Relaxed structures from a DFT study of Al on Ta's site in Ta2O5 (C2/c)

They can include metastable forms and reference structures, such as a clean host or a free molecule. Learned potentials proposed many of the starting structures, and made any amorphous part.

A periodic cell (AlO50Ta19, charge -2), relaxed in r2SCAN:
70
Lattice="6.4114 -7.3006 0.0282 -7.7548 -2.4335 5.341 -5.068 -7.3006 -5.3974" pbc="T T T"
Ta -0.609 -13.461 -4.13
O -5.299 -6.759 -4.039
Ta -3.632 -11.032 -3.927
Al -3.563 -6.081 -3.885
O -1.749 -14.961 -3.394
O -1.804 -10.072 -3.384
O 2.161 -11.929 -2.839
O -4.319 -9.485 -2.831
O -0.756 -12.453 -2.567
O -7.167 -10.012 -2.582
O -0.755 -7.566 -2.544
O -3.28 -6.941 -2.077
O -3.287 -11.84 -2.026
O 3.122 -9.382 -2
Ta -1.477 -10.999 -1.46
Ta -7.84 -8.499 -1.474
Ta -1.468 -6.054 -1.473
O -6.088 -12.655 -1.362
O 0.313 -10.263 -1.384
O -6.069 -7.786 -1.38
O 0.329 -5.364 -1.357
Ta 2.093 -10.967 -1.323
Ta -4.272 -8.46 -1.318
Ta -4.368 -13.521 -1.164
Ta 2.108 -6.049 -1.22
O -2.419 -14.252 -0.695
O -8.867 -11.822 -0.725
O -2.462 -9.386 -0.705
O 3.976 -6.951 -0.659
O -2.461 -4.514 -0.702
O -4.969 -9.961 -0.154
O -4.973 -5.123 -0.154
O -4.942 -14.91 -0.113
O 1.453 -7.573 -0.138
O 1.439 -2.692 -0.089
O -7.86 -14.333 0.097
O -1.45 -11.903 0.145
O -7.834 -9.454 0.098
O -1.47 -7.021 0.103
O -1.447 -2.157 0.126
O -10.356 -10.051 0.635
O -3.955 -12.495 0.677
O -3.962 -7.619 0.667
O 2.442 -5.212 0.674
O -3.953 -2.775 0.672
Ta -8.597 -10.935 1.215
Ta -2.123 -8.532 1.226
Ta -8.548 -6.131 1.226
Ta -2.137 -3.66 1.235
O -6.776 -11.639 1.287
O -0.337 -9.215 1.325
O -6.754 -6.801 1.323
O -0.357 -4.377 1.317
Ta -5.01 -10.951 1.387
Ta 1.454 -8.526 1.448
Ta -4.99 -6.069 1.426
O -9.542 -7.654 1.947
O -3.126 -10.07 1.985
O -3.13 -5.205 1.99
O -5.622 -9.466 2.546
O 0.784 -7.049 2.559
O -5.632 -4.601 2.579
O -2.119 -7.553 2.794
O -8.528 -5.145 2.791
O -4.626 -6.958 3.351
O -4.614 -2.097 3.351
Ta -2.806 -10.943 3.912
Ta -2.785 -6.053 3.936
O -1.03 -10.223 4
Ta -5.674 -3.599 4.173

A periodic cell (AlO50Ta19), relaxed in r2SCAN:
70
Lattice="6.4114 -7.3006 0.0282 -7.7548 -2.4335 5.341 -5.068 -7.3006 -5.3974" pbc="T T T"
Ta -0.647 -13.451 -4.141
O -5.336 -6.754 -4.015
Al -3.611 -6.274 -4.013
Ta -3.622 -11.015 -3.945
O -1.771 -14.964 -3.384
O -1.781 -10.056 -3.375
O 2.771 -11.904 -2.933
O -4.318 -9.496 -2.843
O -0.797 -7.437 -2.651
O -0.752 -12.474 -2.552
O -7.18 -10.007 -2.562
O -3.285 -6.982 -2.056
O -3.232 -11.831 -2.016
O 3.119 -9.378 -1.984
Ta -1.489 -10.961 -1.549
O 0.418 -10.373 -1.509
Ta -7.837 -8.471 -1.488
O -6.108 -12.662 -1.357
O -6.074 -7.781 -1.376
Ta -1.507 -6.119 -1.382
O 0.284 -5.375 -1.362
Ta -4.289 -8.488 -1.311
Ta 2.063 -6.04 -1.213
Ta -4.406 -13.523 -1.124
Ta 2.176 -10.9 -1.131
O -8.876 -11.816 -0.737
O -2.434 -9.387 -0.712
O 3.957 -6.959 -0.657
O -2.44 -14.249 -0.629
O -2.433 -4.536 -0.626
O -4.948 -5.19 -0.218
O -4.973 -14.95 -0.145
O -4.965 -9.978 -0.149
O 1.437 -7.581 -0.14
O 1.447 -2.714 -0.116
O -7.877 -14.322 0.111
O -7.828 -9.448 0.079
O -1.379 -11.78 0.175
O -1.436 -7.055 0.165
O -1.461 -2.175 0.16
O -3.954 -12.467 0.636
O -10.37 -10.073 0.601
O -3.977 -2.798 0.612
O -3.954 -7.649 0.677
O 2.444 -5.22 0.675
Ta -8.491 -5.907 1.13
Ta -8.569 -10.911 1.153
O -6.784 -11.654 1.303
O -0.338 -9.241 1.339
Ta -2.139 -8.586 1.261
O -6.797 -6.797 1.305
Ta -2.075 -3.696 1.285
Ta -5.032 -10.927 1.418
Ta -4.997 -6.111 1.406
O -0.331 -4.418 1.363
Ta 1.406 -8.464 1.489
O -3.138 -10.098 2.004
O -3.15 -5.212 1.986
O -9.953 -7.444 2.11
O -5.647 -9.452 2.54
O -5.644 -4.608 2.518
O 0.768 -7.012 2.554
O -2.13 -7.578 2.811
O -8.546 -5.143 2.804
O -4.65 -6.96 3.339
O -4.623 -2.096 3.328
Ta -2.804 -6.077 3.926
Ta -2.802 -10.941 3.956
O -1.028 -10.238 4.014
Ta -5.666 -3.626 4.112

A periodic cell (AlO50Ta19, charge -1, atomic moments summing to 0.8 μB), relaxed in r2SCAN:
70
Lattice="6.4114 -7.3006 0.0282 -7.7548 -2.4335 5.341 -5.068 -7.3006 -5.3974" pbc="T T T"
Ta -0.595 -13.469 -4.115
Ta -3.623 -10.987 -3.973
O -5.281 -6.747 -4.035
Al -3.538 -6.135 -3.8
O -1.753 -14.957 -3.377
O -1.805 -10.07 -3.38
O 2.174 -11.945 -2.849
O -4.317 -9.483 -2.827
O -0.769 -12.44 -2.561
O -7.171 -10.025 -2.566
O -0.753 -7.572 -2.535
O -3.275 -6.948 -2.057
O -3.294 -11.82 -2.026
O 3.13 -9.39 -1.994
Ta -1.422 -10.96 -1.454
Ta -7.82 -8.526 -1.487
Ta -1.447 -6.068 -1.461
O 0.345 -10.25 -1.364
O -6.074 -7.78 -1.372
Ta -4.261 -13.345 -1.285
O -6.066 -12.742 -1.305
Ta 2.126 -10.988 -1.329
Ta -4.272 -8.47 -1.302
O 0.334 -5.357 -1.344
Ta 2.107 -6.05 -1.205
O -2.539 -14.309 -0.673
O -8.867 -11.817 -0.72
O -2.46 -9.386 -0.702
O -2.451 -4.515 -0.695
O 3.98 -6.947 -0.64
O -4.971 -9.979 -0.155
O -4.964 -5.13 -0.153
O -4.88 -14.966 -0.104
O 1.456 -7.57 -0.127
O 1.429 -2.677 -0.119
O -7.855 -14.336 0.112
O -1.473 -11.935 0.106
O -7.843 -9.448 0.102
O -1.465 -7.023 0.121
O -1.447 -2.156 0.137
O -10.365 -10.036 0.64
O -3.967 -12.509 0.676
O -3.966 -7.624 0.679
O 2.436 -5.199 0.683
O -3.945 -2.779 0.681
Ta -8.593 -10.929 1.214
Ta -2.127 -8.531 1.24
Ta -8.569 -6.133 1.247
Ta -2.127 -3.675 1.232
O -6.78 -11.635 1.298
O -0.335 -9.219 1.331
O -6.766 -6.79 1.311
O -0.348 -4.371 1.34
Ta -5.01 -10.948 1.399
Ta 1.457 -8.55 1.436
Ta -5 -6.068 1.429
O -3.131 -10.074 1.988
O -9.548 -7.667 1.963
O -3.124 -5.207 1.997
O -5.622 -9.467 2.561
O 0.781 -7.036 2.561
O -5.631 -4.593 2.582
O -2.121 -7.559 2.811
O -8.529 -5.144 2.797
O -4.617 -2.082 3.343
O -4.621 -6.954 3.367
Ta -2.809 -10.941 3.924
Ta -2.821 -6.069 3.944
O -1.035 -10.214 3.998
Ta -5.675 -3.57 4.16

A periodic cell (AlO120Ta47, charge -2), relaxed in r2SCAN:
168
Lattice="-12.8228 0 -0.0563 -3.7247 7.3006 -10.7666 -3.7247 -7.3006 -10.7666" pbc="T T T"
O -17.798 -0.333 -20.896
O -7.684 0.533 -20.167
O -10.551 -0.361 -19.541
O -13.087 0.26 -18.981
O -15.962 -0.289 -18.72
O -18.492 0.345 -18.264
O -12.078 -2.096 -18.179
Ta -16.677 1.231 -17.665
Ta -10.243 -1.184 -17.613
Ta -6.672 -1.158 -17.454
O -8.464 -0.492 -17.509
O -14.891 1.926 -17.531
Ta -13.118 1.223 -17.402
O -17.671 -2.087 -16.903
O -17.669 2.777 -16.883
O -11.256 0.341 -16.847
O -7.341 -2.69 -16.306
O -13.755 -0.278 -16.279
O -7.358 2.152 -16.298
O -16.685 0.267 -16.078
O -10.246 -2.17 -16.044
O -10.243 2.689 -16.021
O -12.75 -2.8 -15.5
O -6.353 -0.348 -15.479
O -12.762 2.098 -15.474
Ta -17.325 -1.231 -14.959
Ta -10.896 -3.672 -14.923
O -15.559 -1.95 -14.856
Ta -10.932 1.196 -14.897
Ta -17.346 3.628 -14.947
O -9.122 -4.381 -14.844
Ta -7.348 -3.657 -14.75
O -9.147 0.492 -14.813
O -15.559 2.933 -14.835
Ta -13.772 -1.282 -14.704
Ta -7.371 1.192 -14.732
Ta -13.795 3.663 -14.713
O -5.517 -2.78 -14.156
O -11.936 -0.353 -14.17
O -11.918 4.512 -14.162
O -5.525 2.076 -14.145
O -14.43 -4.63 -13.63
O -8.032 -2.175 -13.615
O -14.453 0.254 -13.627
O -8.029 2.699 -13.606
O -14.415 5.141 -13.584
O -17.323 -5.139 -13.383
O -17.333 -0.274 -13.381
O -17.327 4.583 -13.366
O -10.894 -2.725 -13.348
O -10.918 2.161 -13.328
O -7.005 -4.526 -12.794
O -13.413 -2.113 -12.812
O -7.026 0.334 -12.78
O -13.426 2.769 -12.792
O -7.012 5.205 -12.774
Ta -11.557 -6.068 -12.237
O -9.78 -5.364 -12.152
Ta -5.171 -3.632 -12.2
O -16.224 -2.943 -12.153
Ta -11.647 -1.263 -12.216
Ta -5.185 1.22 -12.203
O -16.228 1.924 -12.158
Ta -11.588 3.672 -12.215
Ta -5.167 6.089 -12.205
O -9.838 -0.528 -12.145
Ta -14.448 1.223 -12.063
O -9.806 4.369 -12.128
Ta -8.001 -6.061 -12.022
Ta -8.072 -1.209 -12.043
Ta -8.031 3.665 -12.036
Ta -14.447 6.162 -11.998
Ta -14.511 -3.811 -11.946
O -12.553 -4.53 -11.486
O -6.194 -2.094 -11.463
O -12.61 0.334 -11.478
O -6.192 2.771 -11.461
O -12.597 5.206 -11.483
O -15.073 -5.195 -10.9
O -8.701 -2.711 -10.917
O -15.114 -0.277 -10.946
O -8.701 2.153 -10.926
O -15.118 4.598 -10.948
O -8.682 7.029 -10.923
O -11.549 -7.027 -10.668
O -11.585 2.694 -10.651
O -5.177 -4.603 -10.637
O -11.587 -2.186 -10.636
O -5.181 0.254 -10.635
O -5.169 5.128 -10.63
O -7.688 -5.215 -10.113
O -14.086 -2.79 -10.115
O -7.691 -0.357 -10.099
O -14.099 2.078 -10.119
O -7.687 4.513 -10.092
Ta -12.307 6.106 -9.554
Ta -5.674 -6.165 -9.518
Ta -12.262 -3.726 -9.525
Ta -5.851 -1.26 -9.524
Ta -12.257 1.185 -9.547
Ta -5.849 3.63 -9.511
O -10.488 5.392 -9.466
O -10.474 -4.396 -9.441
Ta -8.684 -3.719 -9.363
O -4.069 -1.952 -9.425
Ta -15.11 -1.259 -9.384
O -10.479 0.483 -9.448
Ta -8.703 1.186 -9.356
O -4.072 2.917 -9.428
Ta -15.118 3.627 -9.388
Al -15.043 -6.096 -9.308
Ta -8.717 6.073 -9.35
O -13.266 -5.244 -8.812
O -6.859 -2.795 -8.781
O -13.27 -0.359 -8.804
O -6.861 2.075 -8.783
O -13.277 4.516 -8.804
O -2.9 -4.643 -8.237
O -9.362 -2.186 -8.234
O -2.955 0.256 -8.216
O -9.369 2.695 -8.246
O -2.973 5.12 -8.217
O -12.26 -2.728 -7.965
O -5.849 -0.279 -7.96
O -12.261 2.156 -7.978
O -5.832 -5.155 -7.949
O -5.843 4.581 -7.939
O -8.365 -4.542 -7.405
O -14.765 -2.095 -7.447
O -8.354 0.337 -7.416
O -14.768 2.771 -7.442
Ta -12.92 -1.221 -6.865
Ta -12.928 3.669 -6.871
Ta -6.494 -3.681 -6.848
O -4.734 -2.954 -6.76
O -11.145 -0.515 -6.772
Ta -6.512 1.222 -6.837
O -11.147 4.363 -6.77
Ta -2.95 -3.693 -6.719
Ta -9.36 -1.225 -6.673
O -4.734 1.927 -6.749
Ta -9.371 3.66 -6.672
Ta -2.956 1.222 -6.647
O -7.528 -2.109 -6.095
O -13.94 0.336 -6.124
O -7.526 2.768 -6.106
O -10.034 2.153 -5.565
O -10.052 -2.7 -5.535
O -3.631 -0.274 -5.53
O -12.929 -2.17 -5.285
O -6.507 0.256 -5.271
O -12.931 2.698 -5.301
O -2.614 -2.784 -4.683
O -9.016 -0.352 -4.724
O -2.612 2.082 -4.708
Ta -7.192 -1.25 -4.156
Ta -13.594 1.19 -4.181
O -5.408 -1.949 -4.059
O -11.818 0.486 -4.094
Ta -3.632 -1.251 -3.966
Ta -10.045 1.207 -3.976
O -1.781 -0.356 -3.381
O -8.186 2.079 -3.42
O -4.271 0.251 -2.824
O -7.171 -0.278 -2.588
O -9.676 0.343 -2.047
O -12.5 -0.487 -1.413
O -2.43 0.339 -0.68

A periodic cell (AlO120Ta47), relaxed in r2SCAN:
168
Lattice="-12.8228 0 -0.0563 -3.7247 7.3006 -10.7666 -3.7247 -7.3006 -10.7666" pbc="T T T"
O -17.822 -0.338 -20.92
O -7.723 0.553 -20.131
O -10.576 -0.362 -19.549
O -13.096 0.272 -18.995
O -16.007 -0.149 -18.826
O -12.091 -2.086 -18.185
O -18.5 0.317 -18.24
Ta -10.257 -1.183 -17.61
Ta -16.707 1.179 -17.576
O -8.479 -0.498 -17.506
O -14.924 1.921 -17.548
Ta -6.695 -1.182 -17.447
Ta -13.148 1.22 -17.412
O -17.675 -2.083 -16.893
O -11.261 0.356 -16.856
O -17.627 2.776 -16.817
O -7.313 2.115 -16.376
O -7.352 -2.7 -16.296
O -13.766 -0.263 -16.283
O -10.258 -2.157 -16.033
O -16.648 0.246 -16.023
O -10.219 2.724 -16.037
O -12.762 -2.784 -15.504
O -6.344 -0.35 -15.47
O -12.741 2.11 -15.498
Ta -10.915 -3.656 -14.927
O -15.578 -1.966 -14.852
Ta -17.365 -1.275 -14.924
Ta -10.912 1.227 -14.936
Ta -17.253 3.614 -14.92
O -9.149 -4.386 -14.843
O -9.133 0.514 -14.845
Ta -7.357 1.203 -14.752
O -15.508 2.913 -14.815
Ta -7.381 -3.67 -14.739
Ta -13.812 -1.286 -14.712
Ta -13.739 3.682 -14.737
O -11.924 -0.33 -14.178
O -5.513 2.097 -14.159
O -11.913 4.53 -14.179
O -5.534 -2.8 -14.143
O -8.015 2.721 -13.651
O -14.428 -4.613 -13.639
O -8.038 -2.175 -13.613
O -14.449 0.266 -13.638
O -14.423 5.154 -13.626
O -17.34 -5.141 -13.369
O -17.349 -0.283 -13.372
O -10.911 2.177 -13.354
O -17.324 4.603 -13.367
O -10.899 -2.716 -13.338
O -7.025 -4.525 -12.783
O -13.399 -2.084 -12.831
O -7.033 0.349 -12.805
O -13.413 2.79 -12.806
O -7.011 5.214 -12.807
Ta -11.576 -6.058 -12.25
Ta -11.644 -1.173 -12.325
Ta -5.193 -3.636 -12.183
O -16.245 -2.94 -12.152
O -9.833 -0.499 -12.18
Ta -5.189 1.23 -12.21
O -16.237 1.945 -12.184
Ta -11.575 3.677 -12.225
Ta -5.177 6.105 -12.209
O -9.803 -5.341 -12.145
Ta -14.453 1.256 -12.085
Ta -8.028 3.663 -12.058
O -9.799 4.382 -12.147
Ta -8.037 -6.039 -12
Ta -8.069 -1.197 -12.049
Ta -14.456 6.15 -12.043
Ta -14.542 -3.819 -11.943
O -6.207 -2.086 -11.468
O -12.613 0.361 -11.5
O -6.197 2.783 -11.477
O -12.596 5.221 -11.493
O -12.576 -4.518 -11.427
O -15.128 -0.235 -10.956
O -8.704 2.16 -10.955
O -15.115 4.601 -10.971
O -15.109 -5.228 -10.933
O -8.724 -2.695 -10.917
O -8.703 7.032 -10.933
O -11.564 -7.026 -10.691
O -11.576 2.711 -10.66
O -5.198 -4.594 -10.613
O -11.543 -2.057 -10.627
O -5.189 0.27 -10.64
O -5.181 5.147 -10.635
O -14.096 -2.735 -10.163
O -7.719 -5.209 -10.114
O -7.698 -0.344 -10.111
O -14.096 2.099 -10.134
O -7.695 4.523 -10.112
Ta -12.217 -3.484 -9.639
Ta -12.261 1.205 -9.554
Ta -12.297 6.091 -9.585
Ta -5.728 -6.164 -9.524
Ta -5.857 -1.24 -9.532
O -10.483 0.502 -9.457
Ta -5.854 3.644 -9.52
O -10.5 5.394 -9.451
Al -15.096 -6.273 -9.428
O -10.526 -4.364 -9.445
Ta -8.717 -3.696 -9.364
O -4.07 -1.936 -9.438
Ta -15.132 -1.202 -9.394
Ta -8.71 1.207 -9.372
O -4.076 2.929 -9.444
Ta -15.127 3.639 -9.402
Ta -8.717 6.072 -9.356
O -6.873 -2.788 -8.795
O -13.273 -0.337 -8.806
O -6.865 2.088 -8.796
O -13.28 4.543 -8.8
O -13.681 -5.01 -8.653
O -15.105 -4.613 -8.38
O -9.373 2.713 -8.261
O -9.376 -2.168 -8.244
O -2.967 0.283 -8.221
O -2.985 5.125 -8.23
O -5.856 -5.165 -7.954
O -12.277 -2.687 -7.972
O -5.854 -0.274 -7.961
O -12.263 2.173 -7.985
O -5.858 4.588 -7.944
O -8.361 -4.524 -7.405
O -14.769 -2.066 -7.445
O -8.355 0.354 -7.43
O -14.772 2.785 -7.449
Ta -6.517 -3.677 -6.878
O -4.647 -3.06 -6.882
Ta -12.912 -1.178 -6.852
Ta -6.518 1.244 -6.852
Ta -12.932 3.679 -6.871
O -11.138 -0.493 -6.766
O -4.739 1.947 -6.755
O -11.157 4.386 -6.774
Ta -9.352 -1.2 -6.684
Ta -9.382 3.669 -6.681
Ta -2.964 1.253 -6.647
Ta -2.872 -3.585 -6.54
O -7.51 -2.093 -6.118
O -13.945 0.353 -6.127
O -7.537 2.781 -6.108
O -10.037 -2.694 -5.561
O -10.046 2.163 -5.578
O -3.631 -0.265 -5.539
O -12.936 -2.164 -5.284
O -6.507 0.278 -5.282
O -12.939 2.711 -5.296
O -2.63 -2.791 -4.77
O -9.011 -0.341 -4.734
O -2.626 2.084 -4.707
Ta -7.186 -1.216 -4.17
Ta -13.597 1.211 -4.178
O -5.403 -1.938 -4.091
O -11.826 0.494 -4.094
Ta -10.055 1.221 -3.989
Ta -3.664 -1.169 -3.934
O -1.792 -0.35 -3.392
O -8.201 2.094 -3.415
O -4.312 0.285 -2.842
O -7.164 -0.259 -2.595
O -9.68 0.351 -2.057
O -12.506 -0.477 -1.413
O -2.456 0.35 -0.688

A periodic cell (AlO120Ta47, charge -1, atomic moments summing to 0.8 μB), relaxed in r2SCAN:
168
Lattice="-12.8228 0 -0.0563 -3.7247 7.3006 -10.7666 -3.7247 -7.3006 -10.7666" pbc="T T T"
O -17.802 -0.309 -20.893
O -7.675 0.559 -20.178
O -10.55 -0.358 -19.544
O -13.08 0.279 -19
O -15.959 -0.278 -18.721
O -18.487 0.347 -18.253
O -12.082 -2.087 -18.181
Ta -16.656 1.236 -17.65
Ta -10.239 -1.181 -17.611
O -8.462 -0.487 -17.509
O -14.879 1.946 -17.538
Ta -6.672 -1.163 -17.444
Ta -13.097 1.255 -17.434
O -17.667 -2.081 -16.898
O -11.261 0.349 -16.854
O -17.662 2.781 -16.884
O -7.342 -2.687 -16.303
O -13.772 -0.264 -16.325
O -7.351 2.156 -16.306
O -16.669 0.272 -16.068
O -10.245 -2.161 -16.04
O -10.24 2.699 -16.031
O -12.753 -2.779 -15.5
O -6.344 -0.343 -15.474
O -12.763 2.102 -15.484
Ta -17.323 -1.227 -14.951
Ta -10.901 -3.663 -14.925
Ta -10.923 1.211 -14.91
Ta -17.34 3.633 -14.947
O -9.126 -4.367 -14.835
O -15.548 -1.935 -14.845
Ta -13.766 -1.231 -14.763
O -9.143 0.501 -14.816
O -15.555 2.938 -14.84
Ta -7.348 -3.657 -14.748
Ta -7.364 1.202 -14.737
Ta -13.789 3.664 -14.723
O -5.507 -2.779 -14.151
O -11.932 -0.349 -14.171
O -11.919 4.519 -14.169
O -5.52 2.082 -14.146
O -14.432 -4.602 -13.645
O -8.022 -2.165 -13.616
O -14.437 0.265 -13.637
O -8.026 2.702 -13.608
O -14.417 5.145 -13.584
O -17.322 -5.14 -13.379
O -10.914 -2.704 -13.351
O -17.324 -0.272 -13.373
O -17.328 4.591 -13.369
O -10.917 2.169 -13.336
O -7.003 -4.521 -12.789
O -13.428 -2.096 -12.81
O -7.012 0.343 -12.781
O -13.422 2.777 -12.796
O -7.012 5.211 -12.778
Ta -11.549 -6.101 -12.255
O -9.793 -5.356 -12.15
Ta -5.191 -3.648 -12.196
Ta -11.578 -1.21 -12.218
Ta -5.174 1.232 -12.202
O -16.216 1.934 -12.161
Ta -11.587 3.68 -12.217
Ta -5.169 6.093 -12.203
Ta -14.409 -3.637 -12.073
O -16.203 -3 -12.109
O -9.805 -0.498 -12.128
Ta -14.44 1.231 -12.067
O -9.805 4.374 -12.131
Ta -8.01 -6.065 -12.021
Ta -8.03 -1.204 -12.044
Ta -8.029 3.671 -12.039
Ta -14.452 6.162 -12.005
O -12.657 -4.578 -11.477
O -6.181 -2.087 -11.465
O -12.596 0.339 -11.485
O -6.188 2.778 -11.461
O -12.598 5.216 -11.483
O -15.103 -0.278 -10.956
O -15.013 -5.23 -10.907
O -8.691 -2.705 -10.931
O -8.697 2.16 -10.927
O -15.117 4.609 -10.944
O -8.686 7.031 -10.928
O -11.552 -7.024 -10.671
O -11.601 -2.211 -10.68
O -11.584 2.702 -10.655
O -5.17 -4.603 -10.632
O -5.176 0.265 -10.633
O -5.17 5.135 -10.627
O -7.676 -5.211 -10.11
O -14.089 -2.786 -10.121
O -7.681 -0.351 -10.097
O -14.095 2.083 -10.124
O -7.687 4.52 -10.093
Ta -12.306 6.107 -9.551
Ta -5.68 -6.165 -9.512
O -10.481 -4.38 -9.463
Ta -12.279 -3.718 -9.514
Ta -5.842 -1.245 -9.515
O -10.477 0.488 -9.453
Ta -12.252 1.197 -9.544
Ta -5.847 3.636 -9.512
O -10.49 5.4 -9.464
Ta -8.687 -3.709 -9.378
O -4.063 -1.943 -9.425
Ta -15.108 -1.248 -9.385
Ta -8.7 1.192 -9.359
O -4.07 2.924 -9.426
Ta -15.116 3.631 -9.387
Ta -8.713 6.075 -9.353
Al -15.026 -6.134 -9.233
O -13.267 -5.243 -8.802
O -6.854 -2.785 -8.785
O -13.265 -0.35 -8.809
O -6.86 2.083 -8.78
O -13.277 4.525 -8.804
O -2.891 -4.636 -8.246
O -9.363 -2.181 -8.248
O -2.952 0.265 -8.219
O -9.369 2.699 -8.246
O -2.97 5.124 -8.213
O -12.254 -2.719 -7.968
O -12.257 2.165 -7.976
O -5.83 -5.15 -7.95
O -5.841 -0.272 -7.949
O -5.846 4.589 -7.938
O -14.757 -2.09 -7.452
O -8.358 -4.521 -7.417
O -8.352 0.34 -7.416
O -14.766 2.777 -7.441
Ta -6.484 -3.664 -6.857
Ta -12.923 -1.207 -6.861
Ta -12.927 3.675 -6.866
O -4.723 -2.945 -6.765
O -11.144 -0.507 -6.777
Ta -6.513 1.232 -6.835
O -11.148 4.373 -6.768
Ta -2.94 -3.689 -6.723
Ta -9.363 -1.221 -6.686
O -4.736 1.937 -6.744
Ta -9.372 3.669 -6.679
Ta -2.959 1.23 -6.649
O -7.522 -2.099 -6.099
O -13.939 0.344 -6.127
O -7.528 2.779 -6.1
O -10.034 2.164 -5.562
O -10.046 -2.693 -5.542
O -3.628 -0.268 -5.532
O -12.926 -2.161 -5.288
O -6.51 0.266 -5.267
O -12.93 2.704 -5.297
O -2.612 -2.779 -4.694
O -9.017 -0.347 -4.733
O -2.611 2.087 -4.707
Ta -7.181 -1.259 -4.173
Ta -13.594 1.194 -4.181
O -5.404 -1.947 -4.063
O -11.815 0.494 -4.093
Ta -3.623 -1.246 -3.97
Ta -10.037 1.191 -3.994
O -1.784 -0.35 -3.385
O -8.194 2.09 -3.416
O -4.276 0.259 -2.827
O -7.176 -0.285 -2.592
O -9.686 0.35 -2.06
O -12.503 -0.481 -1.418
O -2.436 0.346 -0.685

A periodic cell (AlO50Ta19), relaxed in r2SCAN:
70
Lattice="6.4114 -7.3006 0.0282 -7.7548 -2.4335 5.341 -5.068 -7.3006 -5.3974" pbc="T T T"
Ta -0.679 -13.445 -4.103
Ta -3.614 -10.959 -3.957
O -5.397 -6.741 -3.925
Al -3.739 -5.985 -3.675
O -1.766 -14.965 -3.358
O -1.775 -10.067 -3.365
O 2.075 -11.824 -2.821
O -4.316 -9.497 -2.803
O -7.139 -10.045 -2.564
O -0.817 -7.577 -2.635
O -0.816 -12.418 -2.539
O -3.327 -6.937 -2.081
O -3.33 -11.868 -2.018
O 3.157 -9.373 -1.959
Ta -7.836 -8.558 -1.469
Ta -1.457 -6.066 -1.512
Ta -1.422 -10.962 -1.411
O 0.323 -5.377 -1.387
Ta -4.218 -13.431 -1.26
O -6.038 -12.823 -1.258
Ta 2.112 -10.928 -1.26
O 0.32 -10.211 -1.293
Ta -4.277 -8.47 -1.29
O -6.088 -7.831 -1.314
Ta 2.109 -6.055 -1.246
O -2.455 -14.313 -0.68
O -8.877 -11.785 -0.666
O -2.478 -9.393 -0.696
O 3.963 -6.942 -0.65
O -2.458 -4.529 -0.689
O -4.97 -10.023 -0.161
O 1.456 -7.563 -0.152
O -4.968 -5.127 -0.152
O -4.923 -15.217 -0.119
O 1.49 -2.466 -0.003
O -7.898 -14.317 0.121
O -1.489 -11.928 0.149
O -7.914 -9.543 0.118
O -1.466 -7.043 0.083
O -10.717 -9.285 0.22
O -1.406 -2.149 0.167
O -3.966 -12.581 0.677
O -3.961 -7.639 0.671
O 2.405 -5.167 0.657
O -3.916 -2.771 0.671
Ta -8.327 -11.107 1.23
Ta -2.081 -8.512 1.223
Ta -2.104 -3.688 1.238
O -0.316 -9.229 1.322
O -6.749 -6.823 1.322
Ta -8.549 -6.153 1.273
O -0.317 -4.368 1.298
O -6.639 -11.778 1.404
Ta -4.857 -10.939 1.405
Ta 1.472 -8.538 1.412
Ta -4.985 -6.105 1.406
O -3.114 -10.086 1.963
O -9.603 -7.617 2.006
O -3.13 -5.2 2.015
O -5.627 -9.482 2.528
O -5.67 -4.598 2.529
O 0.778 -7.07 2.563
O -2.133 -7.559 2.804
O -8.528 -5.147 2.811
O -4.575 -2.122 3.268
O -4.631 -6.941 3.354
O -1.053 -10.203 3.886
Ta -2.797 -6.077 3.945
Ta -2.806 -10.946 3.961
Ta -5.7 -3.552 4.036

A periodic cell (AlO50Ta19), relaxed in HSE06:
70
Lattice="6.4114 -7.3006 0.0282 -7.7548 -2.4335 5.341 -5.068 -7.3006 -5.3974" pbc="T T T"
Ta -0.653 -13.45 -4.148
O -5.35 -6.739 -4.022
Al -3.617 -6.28 -4.004
Ta -3.617 -11.008 -3.941
O -1.773 -14.954 -3.372
O -1.774 -10.045 -3.371
O 2.791 -11.925 -2.919
O -4.305 -9.502 -2.823
O -0.813 -7.432 -2.666
O -0.754 -12.459 -2.579
O -7.194 -9.998 -2.587
O -3.288 -6.997 -2.055
O -3.212 -11.819 -2.031
O 3.121 -9.389 -1.991
Ta -1.489 -10.962 -1.565
O 0.43 -10.393 -1.5
Ta -7.839 -8.477 -1.496
O -6.113 -12.697 -1.353
O -6.074 -7.813 -1.38
Ta -1.515 -6.122 -1.391
O 0.285 -5.408 -1.362
Ta -4.282 -8.496 -1.305
Ta 2.063 -6.045 -1.206
Ta -4.408 -13.538 -1.103
Ta 2.18 -10.897 -1.121
O -8.873 -11.822 -0.728
O -2.433 -9.39 -0.708
O -2.438 -14.253 -0.622
O 3.964 -6.97 -0.649
O -2.43 -4.543 -0.617
O -4.932 -5.181 -0.195
O -4.962 -14.948 -0.136
O -4.955 -9.971 -0.127
O 1.45 -7.57 -0.115
O 1.461 -2.704 -0.094
O -7.893 -14.334 0.09
O -7.849 -9.451 0.06
O -1.455 -7.058 0.142
O -1.472 -2.187 0.138
O -1.388 -11.781 0.157
O -3.955 -12.464 0.626
O -10.37 -10.076 0.594
O -3.979 -2.792 0.599
O -3.956 -7.643 0.671
O 2.431 -5.208 0.665
Ta -8.484 -5.893 1.115
Ta -8.571 -10.903 1.151
O -6.781 -11.621 1.3
O -0.343 -9.208 1.342
Ta -2.147 -8.58 1.257
O -6.786 -6.764 1.3
Ta -2.076 -3.694 1.279
Ta -5.028 -10.919 1.422
Ta -4.989 -6.105 1.411
O -0.329 -4.389 1.365
Ta 1.404 -8.451 1.503
O -3.134 -10.089 2.009
O -3.144 -5.204 1.993
O -9.974 -7.44 2.125
O -5.626 -4.617 2.539
O -5.633 -9.465 2.564
O 0.779 -7.019 2.578
O -2.146 -7.57 2.791
O -8.557 -5.132 2.779
O -4.654 -6.969 3.333
O -4.628 -2.102 3.323
Ta -2.812 -6.082 3.922
Ta -2.807 -10.948 3.951
O -1.027 -10.271 4.017
Ta -5.662 -3.635 4.115
